Relaxed structures: P63/mmc NiAs(10-10) on Pm-3m NiAl(111)

4 cells of NiAs(10-10) on 5 of NiAl(111), with [1-210] along [1-21]; the film is strained by +1.0% and −2.6% in the plane and +1.0% along its normal. The learned potential PET-MAD placed the film on the substrate, for up to three pairs of terminations. DFT then relaxed up to 6 Å on each side of the interface, with the rest of the substrate held and the rest of the film rigid, and the same atoms of each slab alone.

The interface (35 Al, 32 As and 67 Ni atoms), relaxed in r2SCAN+rVV10:
134
Lattice="0 6.9988 0 -10.1019 -3.4994 0 0 0 38.4" pbc="T T F"
Al -8.085 -2.334 7.639
Al -6.065 1.165 7.639
Al -2.024 1.165 7.639
Al -4.045 4.665 7.639
Al -0.004 4.664 7.639
Ni -8.083 -0.001 8.448
Ni -4.043 -0.001 8.448
Ni -0.002 -0.001 8.448
Ni -6.063 3.498 8.448
Ni -2.022 3.498 8.448
Al -6.065 -1.168 9.14
Al -8.085 2.331 9.14
Al -4.044 2.331 9.14
Al -0.004 2.331 9.14
Al -2.024 5.831 9.14
Ni -8.085 -2.335 10.074
Ni -6.065 1.164 10.074
Ni -2.024 1.164 10.074
Ni -4.045 4.664 10.074
Ni -0.004 4.664 10.074
Al -8.083 -0.001 10.87
Al -4.042 -0.001 10.87
Al -6.063 3.498 10.87
Al -2.022 3.498 10.87
Al -0.002 6.997 10.87
Ni -6.063 -1.168 11.683
Ni -8.083 2.331 11.683
Ni -4.043 2.331 11.683
Ni -0.002 2.331 11.683
Ni -2.022 5.831 11.683
Al -8.084 -2.334 12.52
Al -6.063 1.165 12.52
Al -2.023 1.165 12.52
Al -4.043 4.664 12.52
Al -0.002 4.664 12.52
Ni -8.092 -0.009 13.334
Ni -4.038 0.014 13.331
Ni 0 0.011 13.349
Ni -6.051 3.489 13.36
Ni -2.026 3.501 13.388
Al -6.061 -1.167 14.151
Al -8.089 2.326 14.151
Al -4.03 2.335 14.191
Al -0.008 2.338 14.185
Al -2.017 5.843 14.172
Ni -8.081 -2.357 14.968
Ni -6.064 1.169 14.961
Ni -2.005 1.179 15.034
Ni -4.044 4.671 14.971
Ni -0.011 4.667 14.999
Al -8.098 -0.009 15.759
Al -4.031 0.019 15.769
Al 0 0.01 15.818
Al -6.042 3.495 15.819
Al -2.022 3.506 15.863
Ni -6.037 -1.135 16.585
Ni -8.089 2.343 16.618
Ni -2.03 5.877 16.625
Ni -0.021 2.341 16.726
Ni -4.014 2.323 16.752
Al -7.963 -2.29 17.434
Al -6.1 1.129 17.448
Al -4.025 4.69 17.394
Al -0.124 4.71 17.535
Al -1.97 1.087 17.646
Ni -8.124 0.013 18.094
Ni -4.086 0.104 18.133
Ni -6.12 3.414 18.233
Ni -9.944 3.536 18.213
Ni -2.063 3.454 18.281
As -8.165 2.22 19.026
As -9.821 -1.218 19.146
As -4.136 2.295 19.213
As -4.369 -1.445 19.716
Ni -8.123 -2.694 20.046
Ni -0.582 3.934 20.448
Ni -5.527 0.404 20.526
Ni -3.041 0.443 20.476
Ni -8.077 0.446 20.572
Ni -0.527 0.508 20.571
Ni -3.033 3.92 20.647
Ni -5.653 3.874 20.663
As -6.874 -1.314 21.496
As -1.706 5.716 21.452
As -6.751 2.101 21.615
As -1.798 2.172 21.569
As -9.221 -3.057 22.404
As -9.424 0.446 22.473
As -4.276 0.444 22.527
As -4.309 3.904 22.605
Ni -8.085 -1.3 23.596
Ni -5.553 -1.315 23.594
Ni -0.486 2.137 23.571
Ni -8.084 2.173 23.563
Ni -3.01 5.674 23.576
Ni -0.49 5.727 23.596
Ni -5.538 2.139 23.684
Ni -3.023 2.169 23.657
As -6.807 0.427 24.665
As -1.756 0.427 24.665
As -6.807 3.926 24.665
As -1.756 3.926 24.665
As -9.333 -1.323 25.665
As -4.282 -1.323 25.665
As -9.333 2.177 25.665
As -4.282 2.177 25.665
Ni -8.077 0.426 26.726
Ni -5.538 0.428 26.727
Ni -3.026 0.426 26.726
Ni -0.487 0.428 26.727
Ni -8.077 3.926 26.726
Ni -5.538 3.928 26.727
Ni -3.026 3.926 26.726
Ni -0.487 3.928 26.727
As -6.807 -1.323 27.725
As -6.807 2.176 27.725
As -1.756 2.176 27.725
As -1.756 5.676 27.725
As -9.335 -3.073 28.871
As -9.335 0.426 28.871
As -4.284 0.426 28.871
As -4.284 3.925 28.871
Ni -8.028 -1.325 29.71
Ni -5.592 -1.321 29.71
Ni -8.028 2.174 29.71
Ni -5.592 2.179 29.71
Ni -2.977 2.174 29.71
Ni -0.541 2.179 29.71
Ni -2.977 5.673 29.71
Ni -0.541 5.678 29.71
As -6.809 0.427 30.809
As -1.758 0.427 30.809
As -6.809 3.926 30.809
As -1.758 3.926 30.809

The strained slab of P63/mmc NiAs(10-10) alone (32 As and 32 Ni atoms), relaxed in r2SCAN+rVV10:
64
Lattice="0 6.9988 0 -10.1019 -3.4994 0 0 0 25.6" pbc="T T F"
As -9.611 -1.306 7.094
As -4.028 2.196 7.092
As -4.529 -1.304 7.2
As -9.108 2.194 7.2
Ni -8.129 -2.784 8.249
Ni -0.462 0.336 8.248
Ni -5.509 3.675 8.249
Ni -3.074 4.051 8.248
Ni -8.126 0.178 8.254
Ni -3.074 0.342 8.253
Ni -5.512 0.712 8.253
Ni -0.462 4.05 8.252
As -1.767 2.195 9.005
As -6.537 -1.307 9.05
As -7.1 2.198 9.053
As -1.77 5.694 9.211
As -9.353 -3.022 10.247
As -9.348 0.413 10.249
As -4.291 0.477 10.248
As -4.284 3.912 10.247
Ni -8.074 -1.303 11.287
Ni -5.546 -1.306 11.257
Ni -8.094 2.196 11.26
Ni -5.568 2.194 11.282
Ni -3.015 2.193 11.282
Ni -0.524 2.196 11.278
Ni -3.037 5.697 11.276
Ni -0.502 5.692 11.274
As -6.82 0.445 12.323
As -1.769 0.445 12.323
As -6.82 3.945 12.323
As -1.769 3.945 12.323
As -9.346 -1.305 13.323
As -4.295 -1.305 13.323
As -9.346 2.195 13.323
As -4.295 2.195 13.323
Ni -8.091 0.444 14.384
Ni -5.551 0.446 14.385
Ni -3.04 0.444 14.384
Ni -0.5 0.446 14.385
Ni -8.091 3.944 14.384
Ni -5.551 3.946 14.385
Ni -3.04 3.944 14.384
Ni -0.5 3.946 14.385
As -6.821 -1.305 15.383
As -6.821 2.194 15.383
As -1.77 2.195 15.383
As -1.77 5.694 15.383
As -9.348 -3.055 16.529
As -9.348 0.444 16.529
As -4.297 0.444 16.529
As -4.297 3.944 16.529
Ni -8.041 -1.307 17.368
Ni -5.605 -1.303 17.369
Ni -8.041 2.192 17.368
Ni -5.605 2.197 17.369
Ni -2.99 2.192 17.368
Ni -0.554 2.197 17.369
Ni -2.99 5.692 17.368
Ni -0.554 5.696 17.369
As -6.823 0.445 18.467
As -1.772 0.445 18.467
As -6.823 3.945 18.467
As -1.772 3.945 18.467

The interface (35 Al, 32 As and 67 Ni atoms), relaxed in r2SCAN+rVV10:
134
Lattice="0 6.9988 0 -10.1019 -3.4994 0 0 0 38.4" pbc="T T F"
Ni -10.101 -1.168 7.616
Ni -6.06 -1.168 7.616
Ni -8.08 2.332 7.616
Ni -4.04 2.332 7.616
Ni -2.019 5.831 7.616
Al -8.082 -2.333 8.129
Al -6.061 1.166 8.129
Al -2.02 1.166 8.129
Al -4.041 4.665 8.129
Al 0 4.665 8.129
Ni -8.081 0 8.964
Ni -4.04 0 8.964
Ni 0.001 0 8.964
Ni -6.06 3.499 8.964
Ni -2.02 3.499 8.964
Al -6.062 -1.167 9.872
Al -8.083 2.332 9.872
Al -4.042 2.332 9.872
Al -0.001 2.332 9.872
Al -2.022 5.832 9.872
Ni -8.084 -2.334 10.665
Ni -6.063 1.165 10.665
Ni -2.022 1.165 10.665
Ni -4.043 4.664 10.665
Ni -0.002 4.664 10.665
Al -8.082 -0.001 11.458
Al -4.042 -0.001 11.458
Al -0.001 -0.001 11.458
Al -6.062 3.499 11.458
Al -2.021 3.499 11.458
Ni -10.101 -1.166 12.309
Ni -6.06 -1.166 12.309
Ni -8.08 2.333 12.309
Ni -4.039 2.333 12.309
Ni -2.019 5.833 12.309
Al -8.079 -2.336 13.13
Al -6.042 1.16 13.123
Al -0.015 4.659 13.123
Al -2.025 1.173 13.159
Al -4.03 4.672 13.16
Ni -8.078 -0.02 13.917
Ni -4.038 0.018 14.013
Ni -6.056 3.492 13.952
Ni -2.015 3.518 14.012
Ni 0 6.989 13.953
Al -8.077 2.316 14.65
Al -6.043 -1.174 14.756
Al -0.009 2.325 14.756
Al -4.025 2.354 14.804
Al -2.027 5.853 14.803
Ni -6.028 1.176 15.625
Ni -0.019 4.676 15.624
Ni -8.073 -2.352 15.663
Ni -2.021 1.185 15.738
Ni -4.025 4.685 15.741
Al -8.076 -0.05 16.325
Al -10.098 -3.467 16.446
Al -6.052 3.532 16.448
Al -4.039 0.007 16.51
Al -2.009 3.505 16.51
Ni -8.075 2.363 16.916
Ni -10.077 -1.149 17.175
Ni -6.073 -1.149 17.175
Ni -4.139 2.353 17.28
Ni -1.91 5.852 17.277
Al -9.697 1.147 18.034
Al -6.453 1.146 18.031
Al -8.073 -2.507 18.226
Al -2.246 1.176 18.207
Al -3.801 4.675 18.209
As -5.682 -0.896 19.451
As -0.364 2.602 19.452
As -5.199 2.69 19.478
As -0.857 6.188 19.477
Ni -9.319 -2.659 20.473
Ni -9.382 0.92 20.539
Ni -6.771 0.922 20.532
Ni -6.834 4.349 20.48
Ni -4.235 0.887 20.605
Ni -1.755 1.033 20.604
Ni -1.816 4.388 20.61
Ni -4.298 4.529 20.606
As -8.078 -0.85 21.509
As -8.075 2.622 21.517
As -2.976 -0.806 21.599
As -3.077 2.692 21.598
As -5.554 0.895 22.582
As -0.452 0.912 22.586
As -5.596 4.412 22.589
As -0.5 4.398 22.584
Ni -9.336 -0.836 23.642
Ni -6.819 -0.84 23.643
Ni -9.332 2.646 23.626
Ni -6.821 2.645 23.626
Ni -4.303 2.664 23.648
Ni -1.75 6.164 23.647
Ni -4.299 -0.852 23.661
Ni -1.753 2.646 23.66
As -8.077 -2.594 24.706
As -8.077 0.905 24.706
As -3.026 0.905 24.706
As -3.026 4.404 24.706
As -5.552 -0.845 25.705
As -5.552 2.655 25.705
As -0.501 2.655 25.705
As -0.501 6.154 25.705
Ni -9.348 -2.595 26.766
Ni -9.348 0.904 26.766
Ni -6.808 0.906 26.767
Ni -4.297 0.904 26.766
Ni -1.757 0.906 26.767
Ni -6.808 4.406 26.767
Ni -4.297 4.403 26.766
Ni -1.757 4.406 26.767
As -8.078 -0.845 27.765
As -3.027 -0.845 27.765
As -8.078 2.654 27.765
As -3.027 2.654 27.765
As -5.554 0.904 28.911
As -0.503 0.904 28.911
As -5.554 4.403 28.911
As -0.503 4.403 28.911
Ni -9.298 -0.847 29.75
Ni -6.862 -0.843 29.751
Ni -4.247 -0.847 29.75
Ni -9.298 2.652 29.75
Ni -6.862 2.657 29.751
Ni -4.247 2.652 29.75
Ni -1.811 2.657 29.751
Ni -1.811 6.156 29.751
As -8.079 -2.594 30.849
As -8.079 0.905 30.849
As -3.029 0.905 30.849
As -3.029 4.404 30.849
